Relaxed structures from a DFT study of interstitial H at the stacking fault (4,1) on (0001) in SiC (P63mc); 4H polytype

They can include metastable forms, forms that only their symmetry keeps from distorting, and reference structures, such as a clean host or a free molecule. Many lattices were held, and may come from another functional. Learned potentials proposed many of the starting structures, and made any amorphous part.

A periodic cell with the fault and a point defect at one site (108 C, 1 H and 108 Si atoms, charge +1), relaxed in r2SCAN:
217
Lattice="9.2277 -5.3276 0 0 10.6552 0 0 0 22.6585" pbc="T T T"
Si 7.681 -2.662 0.009
Si 6.16 -0.001 0.009
Si 9.226 0.005 0.008
Si 7.702 2.665 0.009
Si 3.077 5.329 0.015
Si 6.157 5.333 0.008
Si 9.223 5.327 0.008
Si 1.542 7.99 0.005
Si 4.612 7.99 0.005
Si 1.471 2.683 0.067
Si 4.684 2.684 0.07
C 4.613 -2.658 1.893
C 7.689 -2.661 1.898
C -0.001 0.003 1.896
C 3.077 0.02 1.87
C 6.155 0.003 1.896
C 1.529 2.67 1.925
C 4.625 2.67 1.926
C 7.692 2.666 1.898
C 0.002 5.332 1.897
C 3.077 5.329 1.902
C 6.153 5.332 1.897
C 1.541 7.997 1.893
Si 9.217 -3.554 2.54
Si 6.151 -3.547 2.527
Si 1.537 -0.882 2.519
Si 4.617 -0.882 2.519
Si 7.692 -0.886 2.528
Si 3.077 1.783 2.535
Si 6.165 1.774 2.541
Si 7.69 4.442 2.528
Si 1.536 4.452 2.539
Si 4.618 4.452 2.539
Si 0.003 7.108 2.527
Si 3.077 7.109 2.527
C 9.225 -3.551 4.415
C 6.152 -3.549 4.408
C 1.542 -0.883 4.401
C 4.612 -0.883 4.401
C 7.691 -0.886 4.409
C 3.077 1.778 4.41
C 6.156 1.777 4.416
C 1.538 4.444 4.415
C 4.615 4.444 4.415
C 7.69 4.442 4.409
C 0.002 7.106 4.408
C 3.077 7.107 4.408
Si 7.688 -4.439 5.047
Si 3.077 -1.773 5.041
Si 6.151 -1.773 5.041
Si 1.538 0.889 5.045
Si 4.616 0.889 5.045
Si 7.694 0.889 5.047
Si -0.001 3.554 5.047
Si 3.077 3.555 5.047
Si 6.154 3.554 5.047
Si 1.539 6.22 5.046
Si 4.614 6.22 5.046
Si 0.002 8.882 5.041
C 7.69 -4.44 6.935
C 3.077 -1.775 6.93
C 6.152 -1.775 6.931
C 1.539 0.888 6.932
C 4.615 0.888 6.932
C 7.692 0.888 6.934
C 0 3.552 6.934
C 3.077 3.552 6.934
C 6.153 3.552 6.935
C 1.539 6.217 6.934
C 4.614 6.217 6.934
C 0.002 8.881 6.93
Si 6.152 -3.551 7.558
Si 1.54 -0.888 7.557
Si 4.615 -0.887 7.557
Si 7.69 -0.888 7.559
Si 0.001 1.776 7.559
Si 3.077 1.776 7.559
Si 6.153 1.776 7.559
Si 1.538 4.44 7.559
Si 4.615 4.44 7.559
Si 7.691 4.44 7.559
Si 0.001 7.104 7.558
Si 3.077 7.104 7.559
C 6.153 -3.552 9.444
C 1.539 -0.889 9.443
C 4.615 -0.889 9.443
C 7.69 -0.889 9.444
C 0.001 1.774 9.444
C 3.077 1.775 9.444
C 6.152 1.775 9.444
C 1.539 4.439 9.444
C 4.614 4.439 9.444
C 7.691 4.439 9.444
C 0.001 7.103 9.444
C 3.077 7.103 9.444
Si 4.615 -2.665 10.069
Si 7.691 -2.665 10.069
Si 0.001 -0.002 10.068
Si 3.077 -0.001 10.068
Si 6.152 -0.001 10.068
Si 1.539 2.662 10.069
Si 4.615 2.663 10.069
Si 7.69 2.662 10.069
Si 0.001 5.327 10.068
Si 3.076 5.327 10.069
Si 6.153 5.327 10.068
Si 1.539 7.99 10.069
C 7.691 -2.667 11.957
C 3.077 -0.003 11.957
C 6.152 -0.003 11.957
C 1.539 2.661 11.958
C 4.615 2.661 11.958
C 7.69 2.661 11.957
C 0.001 5.325 11.957
C 3.077 5.325 11.958
C 6.152 5.325 11.957
C 1.538 7.989 11.957
C 4.615 7.989 11.957
C 0.001 10.652 11.958
Si 6.153 -1.779 12.579
Si 1.539 0.885 12.578
Si 4.615 0.885 12.578
Si 7.691 0.885 12.578
Si 0.001 3.549 12.578
Si 3.077 3.549 12.578
Si 6.153 3.549 12.578
Si 1.538 6.213 12.579
Si 4.615 6.213 12.579
Si 7.69 6.212 12.579
Si 0 8.876 12.579
Si 3.077 8.876 12.578
C 6.154 -1.781 14.469
C 1.538 0.883 14.471
C 4.615 0.883 14.471
C 7.691 0.883 14.469
C 0 3.548 14.469
C 3.077 3.547 14.471
C 6.153 3.548 14.469
C 1.539 6.211 14.47
C 4.615 6.211 14.47
C 7.69 6.211 14.469
C 0 8.874 14.469
C 3.077 8.873 14.468
Si 9.226 -3.556 15.091
Si 4.615 -0.896 15.09
Si 7.69 -0.893 15.095
Si 3.077 1.77 15.09
Si 6.155 1.772 15.091
Si 1.537 4.435 15.092
Si 4.616 4.435 15.093
Si 7.691 4.435 15.095
Si 0.001 7.098 15.095
Si 3.077 7.097 15.095
Si 6.153 7.098 15.095
Si 1.538 9.759 15.091
C 9.224 -3.557 16.989
C 4.616 -0.901 16.988
C 7.691 -0.894 16.993
C 3.077 1.766 16.995
C 6.158 1.771 16.989
C 1.537 4.434 16.991
C 4.617 4.434 16.991
C 7.691 4.433 16.993
C 0.001 7.095 16.993
C 3.077 7.095 16.993
C 6.153 7.095 16.993
C 1.538 9.755 16.988
Si 6.156 -1.786 17.616
Si 1.525 0.872 17.59
Si 4.629 0.872 17.59
Si 7.693 0.88 17.619
Si -0.001 3.545 17.615
Si 6.155 3.545 17.615
Si 9.226 3.541 17.616
Si 3.077 3.553 17.596
Si 1.539 6.209 17.618
Si 4.615 6.209 17.618
Si 7.689 6.208 17.618
Si 3.077 8.869 17.614
C 6.155 -1.788 19.513
C 9.226 -1.784 19.514
C 1.518 0.863 19.5
C 4.635 0.863 19.5
C 7.689 0.88 19.518
C 3.077 3.534 19.508
C 6.156 3.544 19.514
C 1.54 6.204 19.517
C 4.614 6.204 19.517
C 7.692 6.208 19.517
C -0.001 8.867 19.513
C 3.077 8.868 19.512
Si 3.077 1.711 19.942
Si 9.219 -3.552 20.142
Si 4.62 -0.913 20.132
Si 7.688 -0.895 20.141
Si 6.162 1.776 20.142
Si 1.526 4.434 20.138
Si 4.629 4.433 20.137
Si 7.694 4.433 20.141
Si 0.001 7.094 20.14
Si 3.077 7.092 20.14
Si 6.153 7.094 20.14
Si 1.534 9.742 20.132
H 3.089 2.697 21.377
C 6.149 -3.55 22.027
C 9.222 -3.554 22.032
C 1.539 -0.88 22.018
C 4.616 -0.88 22.018
C 7.691 -0.889 22.029
C 6.159 1.773 22.032
C 1.538 4.432 22.034
C 4.617 4.432 22.034
C 7.691 4.438 22.029
C 0.005 7.105 22.027
C 3.077 7.1 22.028
C 3.077 1.829 22.075
Si 3.078 -0.025 22.643
